Relaxed structures from a DFT study of Cu (Fm-3m); in shear on (111) along [11-2]

They can include metastable forms, forms that only their symmetry keeps from distorting, and reference structures, such as a clean host or a free molecule. Many lattices were held, and may come from another functional.

The crystal (Cu), relaxed in r2SCAN with its shear strain held at 1.4% and its other strains free:
{"group": "C2/m", "cell": {"a": 4.357, "b": 2.534, "c": 2.541, "beta": 125.59}, "sites": [["Cu", "2a", 0, 0, 0]]}

The crystal (Cu), relaxed in r2SCAN with its shear strain held at 3.5% and its other strains free:
{"group": "C2/m", "cell": {"a": 4.329, "b": 2.546, "c": 2.563, "beta": 126.12}, "sites": [["Cu", "2a", 0, 0, 0]]}

The crystal (Cu), relaxed in r2SCAN with its shear strain held at 7% and its other strains free:
{"group": "C2/m", "cell": {"a": 4.288, "b": 2.566, "c": 2.601, "beta": 127.07}, "sites": [["Cu", "2a", 0, 0, 0]]}

The crystal (Cu), relaxed in r2SCAN with its shear strain held at 10.5% and its other strains free:
{"group": "C2/m", "cell": {"a": 4.252, "b": 2.588, "c": 2.639, "beta": 128.1}, "sites": [["Cu", "2a", 0, 0, 0]]}

The crystal (Cu), relaxed in r2SCAN with its shear strain held at 17.5% and its other strains free:
{"group": "C2/m", "cell": {"a": 4.191, "b": 2.634, "c": 2.717, "beta": 130.24}, "sites": [["Cu", "2a", 0, 0, 0]]}

The crystal (Cu), relaxed in r2SCAN with its shear strain held at 15.75% and its other strains free:
{"group": "C2/m", "cell": {"a": 4.206, "b": 2.622, "c": 2.698, "beta": 129.7}, "sites": [["Cu", "2a", 0, 0, 0]]}

The crystal (Cu), relaxed in r2SCAN with its shear strain held at 14% and its other strains free:
{"group": "C2/m", "cell": {"a": 4.221, "b": 2.61, "c": 2.678, "beta": 129.16}, "sites": [["Cu", "2a", 0, 0, 0]]}

The crystal (Cu), relaxed in r2SCAN with its shear strain held at 12.25% and its other strains free:
{"group": "C2/m", "cell": {"a": 4.236, "b": 2.599, "c": 2.659, "beta": 128.62}, "sites": [["Cu", "2a", 0, 0, 0]]}

The crystal (Cu), relaxed in PBEsol with its shear strain held at 1.4% and its other strains free:
{"group": "C2/m", "cell": {"a": 4.344, "b": 2.527, "c": 2.534, "beta": 125.58}, "sites": [["Cu", "2a", 0, 0, 0]]}

The crystal (Cu), relaxed in PBEsol with its shear strain held at 3.5% and its other strains free:
{"group": "C2/m", "cell": {"a": 4.317, "b": 2.538, "c": 2.556, "beta": 126.11}, "sites": [["Cu", "2a", 0, 0, 0]]}

The crystal (Cu), relaxed in PBEsol with its shear strain held at 7% and its other strains free:
{"group": "C2/m", "cell": {"a": 4.277, "b": 2.558, "c": 2.594, "beta": 127.06}, "sites": [["Cu", "2a", 0, 0, 0]]}

The crystal (Cu), relaxed in PBEsol with its shear strain held at 10.5% and its other strains free:
{"group": "C2/m", "cell": {"a": 4.242, "b": 2.578, "c": 2.633, "beta": 128.09}, "sites": [["Cu", "2a", 0, 0, 0]]}

The crystal (Cu), relaxed in PBEsol with its shear strain held at 17.5% and its other strains free:
{"group": "C2/m", "cell": {"a": 4.184, "b": 2.62, "c": 2.712, "beta": 130.23}, "sites": [["Cu", "2a", 0, 0, 0]]}

The crystal (Cu), relaxed in PBEsol with its shear strain held at 12.25% and its other strains free:
{"group": "C2/m", "cell": {"a": 4.226, "b": 2.589, "c": 2.653, "beta": 128.61}, "sites": [["Cu", "2a", 0, 0, 0]]}

The crystal (Cu), relaxed in PBEsol with its shear strain held at 15.75% and its other strains free:
{"group": "C2/m", "cell": {"a": 4.197, "b": 2.61, "c": 2.692, "beta": 129.69}, "sites": [["Cu", "2a", 0, 0, 0]]}

The crystal (Cu), relaxed in PBEsol with its shear strain held at 14% and its other strains free:
{"group": "C2/m", "cell": {"a": 4.211, "b": 2.599, "c": 2.672, "beta": 129.15}, "sites": [["Cu", "2a", 0, 0, 0]]}

The crystal (Cu), relaxed in RPBE with its shear strain held at 1.4% and its other strains free:
{"group": "C2/m", "cell": {"a": 4.478, "b": 2.604, "c": 2.612, "beta": 125.58}, "sites": [["Cu", "2a", 0, 0, 0]]}

The crystal (Cu), relaxed in RPBE with its shear strain held at 3.5% and its other strains free:
{"group": "C2/m", "cell": {"a": 4.45, "b": 2.616, "c": 2.635, "beta": 126.1}, "sites": [["Cu", "2a", 0, 0, 0]]}

The crystal (Cu), relaxed in RPBE with its shear strain held at 7% and its other strains free:
{"group": "C2/m", "cell": {"a": 4.409, "b": 2.636, "c": 2.674, "beta": 127.05}, "sites": [["Cu", "2a", 0, 0, 0]]}

The crystal (Cu), relaxed in RPBE with its shear strain held at 10.5% and its other strains free:
{"group": "C2/m", "cell": {"a": 4.374, "b": 2.656, "c": 2.715, "beta": 128.08}, "sites": [["Cu", "2a", 0, 0, 0]]}

The crystal (Cu), relaxed in RPBE with its shear strain held at 17.5% and its other strains free:
{"group": "C2/m", "cell": {"a": 4.315, "b": 2.699, "c": 2.797, "beta": 130.22}, "sites": [["Cu", "2a", 0, 0, 0]]}

The crystal (Cu), relaxed in RPBE with its shear strain held at 12.25% and its other strains free:
{"group": "C2/m", "cell": {"a": 4.358, "b": 2.667, "c": 2.735, "beta": 128.61}, "sites": [["Cu", "2a", 0, 0, 0]]}

The crystal (Cu), relaxed in RPBE with its shear strain held at 15.75% and its other strains free:
{"group": "C2/m", "cell": {"a": 4.329, "b": 2.688, "c": 2.777, "beta": 129.68}, "sites": [["Cu", "2a", 0, 0, 0]]}

The crystal (Cu), relaxed in RPBE with its shear strain held at 14% and its other strains free:
{"group": "C2/m", "cell": {"a": 4.343, "b": 2.678, "c": 2.756, "beta": 129.14}, "sites": [["Cu", "2a", 0, 0, 0]]}

The crystal (Cu), relaxed in RPBE with its shear strain held at 11.37% and its other strains free:
{"group": "C2/m", "cell": {"a": 4.366, "b": 2.662, "c": 2.725, "beta": 128.34}, "sites": [["Cu", "2a", 0, 0, 0]]}
